Computed properties of Ta2W7 (P-3m1)

Ta2W7 was modelled from Ti2W7 (P-3m1; itself a constructed crystal) by replacing Ti by Ta.

Method
Structure relaxed by r2SCAN in our DFT code. Relaxed separately: PBEsol (our DFT code) and the machine-learned potential MACE-MPA-0.

Computing times, on virtual CPUs of a shared Intel Xeon server
Method | k-points | One run
r2SCAN (our DFT code) | 8×8×4 | 74 s on 1 CPU
PBEsol (our DFT code) | 8×8×4 | 52 s on 1 CPU
LAK (VASP) | 8×8×4 | not given
r2SCAN-L (VASP) | 8×8×4 | not given
HSE06 (our DFT code) | 8×8×4 | 90 s on 6 CPUs
HSEsol (our DFT code) | 8×8×4 | 88 s on 6 CPUs
MACE-MPA-0 | n/a | under 1 s on 1 CPU
One run is the wall time to compute the 9-atom cell from scratch, at fixed geometry with those k-points, plus any analysis of its bands, orbitals and charges, which differs between methods.

The resistivity is only the part that phonons cause in a perfect, ordered crystal, by the Boltzmann equation with harmonic phonons and no thermal expansion. In tests, half of 74 compounds measured 1.1 to 2 times r2SCAN's value, or 1.2 to 2.1 times PBEsol's, in part from their defects. A quarter measured more, carbides often several times as much, and a few about a third less than was computed. Spin-orbit coupling is left out, and can matter with Ta or W: in tests with Ta, W, Re, Ir and Pt, leaving it out put the resistivity 4 to 36% low. The mean over directions is the inverse of the mean conductivity, and is near a polycrystal's value. The density of states is a broadened average over interpolated bands, and can be 20% or more from the value at the Fermi level itself.

Properties
Property | r2SCAN | PBEsol | MACE-MPA-0
Formation energy (eV/atom) | −0.085 | −0.085 | −0.085
Volume per atom (Å³) | 16.27 | 16.03 | 16.46
Resistivity from phonons at 300 K (mean over directions), in μΩ cm | 5.18 | 4.79 | n/a
Bulk modulus (GPa) | n/a | 299 | 353
Density of states at E_F (states/eV per atom) | 0.32 | 0.35 | n/a

It has no band gap in r2SCAN, and the states at the Fermi level are mainly W d. It has none in HSE06 or HSEsol either.

Stability
At 0 K, r2SCAN finds no imaginary vibration in a supercell of 162 atoms.

Structure
The crystal is trigonal, P-3m1 (No. 164), with a = 4.509 Å, c = 8.315 Å. Its sites are Ta 2d (1/3, 2/3, 0.222); W 1a (0, 0, 0), 2c (0, 0, 0.337), 2d (2/3, 1/3, 0.441), 2d (2/3, 1/3, 0.112).